Relaxed point defects in YTa2N4 (Cmcm)

Each is one defect in a periodic cell, named by the atoms that it adds and removes. Nearby atoms may have rearranged, and its site needn't be the most stable one. Unless it was free, the lattice is the bulk crystal's, which may come from another functional.

One interstitial Cu atom (CuN40Ta20Y10), relaxed in r2SCAN with the lattice free:
71
Lattice="7.8205 -5.0964 0 7.8205 5.0964 0 0 0 10.366" pbc="T T T"
N 3.122 0.019 0.041
N 6.261 -0.004 0.026
N 9.377 0.001 0.005
N 12.509 0.001 0.005
N 15.625 -0.004 0.026
Ta 4.663 -1.315 0.715
Ta 7.782 -1.304 0.705
Ta 10.943 -1.309 0.7
Ta 6.283 3.792 0.705
Ta 9.402 3.782 0.715
N 6.253 -2.738 1.158
N 9.364 -2.74 1.164
N 4.701 2.356 1.164
N 7.812 2.358 1.158
N 10.943 2.361 1.163
Y 7.805 -3.908 2.587
N 1.551 -0.578 2.587
N 4.694 -0.578 2.587
N 7.818 -0.577 2.587
N 10.943 -0.58 2.587
N 14.068 -0.577 2.587
Y 3.122 1.17 2.587
Y 6.26 1.188 2.587
Y 9.378 1.187 2.587
Y 12.507 1.187 2.587
N 6.253 -2.738 4.016
N 9.364 -2.74 4.01
N 4.701 2.356 4.01
N 7.812 2.358 4.016
N 10.943 2.361 4.011
Ta 4.663 -1.315 4.459
Ta 7.782 -1.304 4.47
Ta 10.943 -1.309 4.474
Ta 6.283 3.792 4.47
Ta 9.402 3.782 4.459
N 3.122 0.019 5.133
N 6.261 -0.004 5.148
N 15.625 -0.004 5.148
N 9.377 0.001 5.169
N 12.509 0.001 5.169
Ta 9.288 -3.792 5.79
Ta 4.777 1.304 5.79
Ta 6.226 -3.776 5.872
Ta 7.839 1.32 5.872
Ta 10.943 1.297 5.862
N 4.691 -2.369 6.324
N 7.815 -2.357 6.329
N 10.943 -2.286 6.299
N 6.25 2.739 6.329
N 9.374 2.728 6.324
Y 3.122 -1.269 7.77
Y 6.242 -1.209 7.77
Y 9.348 -1.115 7.77
Y 12.537 -1.115 7.77
N 1.504 0.51 7.77
N 4.74 0.51 7.77
N 7.8 0.592 7.77
N 10.943 0.609 7.77
N 14.086 0.592 7.77
Cu 3.122 1.591 7.77
Y 7.823 3.887 7.77
N 4.691 -2.369 9.216
N 7.815 -2.357 9.212
N 10.943 -2.286 9.241
N 6.25 2.739 9.212
N 9.374 2.728 9.216
Ta 6.226 -3.776 9.668
Ta 7.839 1.32 9.668
Ta 10.943 1.297 9.679
Ta 9.288 -3.792 9.751
Ta 4.777 1.304 9.751
